Relaxed surfaces of YScO3 (Pnma)

Miller indices refer to the conventional cell with roughly a = 5.8 Å, b = 8.0 Å, c = 5.5 Å. A slab's termination, or an adsorbate's site, needn't be the most stable one. Unless it was free, the lattice is the bulk crystal's, which may come from another functional.

A (121) slab (36 O, 12 Sc and 12 Y atoms), relaxed in r2SCAN:
60
Lattice="7.8751 0 0 -0.413 11.1544 0 0 0 23.2607" pbc="T T F"
O 6.98 9.489 7.778
O 3.82 1.975 7.912
O 3.985 7.529 8.044
O 7.685 3.585 8.098
O 2.023 5.265 8.221
Y 2.018 3.039 8.648
Sc -0.263 10.984 8.748
Sc 4.082 0.228 8.839
Y 5.751 2.931 8.8
O 1.817 10.531 8.793
Sc 0.125 5.443 8.889
O 6.133 0.746 9.004
Sc 3.832 5.767 8.955
Y 5.913 8.196 9.001
Y 2.222 8.395 9.07
O 5.921 5.625 9.294
O 0.245 7.454 9.664
O 3.698 3.877 9.887
O 4.301 9.526 9.888
O 0.964 1.633 10.016
O 3.156 6.826 10.524
O 7.365 10.15 10.584
O 3.866 0.949 10.724
O 0.502 4.664 10.699
O 6.109 2.753 10.975
Y 6.045 0.267 11.278
Y 1.901 0.183 11.489
Sc 0.207 2.837 11.63
Sc 4.144 2.837 11.63
O 5.919 7.698 11.629
Sc 0 8.415 11.63
Sc 3.938 8.415 11.63
O 1.956 9.132 11.632
Y 6.387 5.492 11.771
Y 2.243 5.408 11.982
O 2.179 2.922 12.286
O 4.422 4.726 12.536
O 7.787 1.011 12.562
O 0.51 6.679 12.676
O 4.719 10.003 12.737
O 7.324 4.042 13.245
O 4.59 1.798 13.374
O 3.574 7.303 13.373
O -0.245 9.375 13.596
O 2.367 0.05 13.966
Y 5.653 8.434 14.191
O 2.155 4.929 14.256
Y 1.962 8.634 14.26
Sc 4.043 11.063 14.306
Sc 0.288 0.232 14.372
Sc 4.206 5.446 14.422
Y 2.537 2.744 14.461
Sc 0.263 5.845 14.513
O 6.058 6.298 14.468
Y 6.27 2.635 14.613
O 6.266 0.41 15.039
O 0.603 2.09 15.163
O 3.89 9.301 15.216
O 4.468 3.7 15.348
O 0.895 7.34 15.483

A (121) slab with F added as an adsorbate (1 F, 36 O, 12 Sc and 12 Y atoms, net moment 1 μB), relaxed in r2SCAN with the first 35 atoms held:
61
Lattice="7.8751 0 0 -0.413 11.1544 0 0 0 23.2607" pbc="T T F"
O 6.98 9.489 6.528
O 3.82 1.975 6.662
O 7.685 3.585 6.848
O 3.985 7.529 6.794
O 2.023 5.265 6.971
Y 2.018 3.039 7.398
Y 5.751 2.931 7.55
O 1.817 10.531 7.543
Sc -0.263 10.984 7.498
Sc 4.082 0.228 7.589
Sc 0.125 5.443 7.639
Sc 3.832 5.767 7.705
O 6.133 0.746 7.754
Y 5.913 8.196 7.751
Y 2.222 8.395 7.82
O 5.921 5.625 8.044
O 0.245 7.454 8.414
O 3.698 3.877 8.637
O 4.301 9.526 8.638
O 0.964 1.633 8.766
O 3.156 6.826 9.274
O 7.365 10.15 9.334
O 0.502 4.664 9.449
O 3.866 0.949 9.474
O 6.109 2.753 9.725
Y 6.045 0.267 10.028
Y 1.901 0.183 10.239
Sc 0.207 2.837 10.38
Sc 4.144 2.837 10.38
O 5.919 7.698 10.379
Sc 0 8.415 10.38
Sc 3.938 8.415 10.38
O 1.956 9.132 10.382
Y 6.387 5.492 10.521
Y 2.243 5.408 10.732
O 2.179 2.978 11.086
O 7.791 1.007 11.292
O 4.423 4.768 11.275
O 0.498 6.652 11.419
O 4.662 10.017 11.5
O 7.312 4.086 12.047
O 4.625 1.824 12.111
O 3.563 7.341 12.117
O -0.222 9.295 12.412
O 1.922 11.082 12.541
Y 2.011 8.742 12.891
Y 5.598 8.573 12.956
Sc 0.333 0.253 13.109
O 2.146 5.027 13.093
Sc 4.377 0.02 13.233
Sc 4.253 5.527 13.154
Sc 0.198 5.744 13.163
O 6.099 6.422 13.216
Y 2.626 2.765 13.333
Y 6.257 2.593 13.413
O 6.318 0.306 13.739
O 0.604 2.104 13.863
O 3.802 9.323 13.995
O 4.586 3.852 14.072
O 0.837 7.394 14.279
F 3.607 1.268 14.655
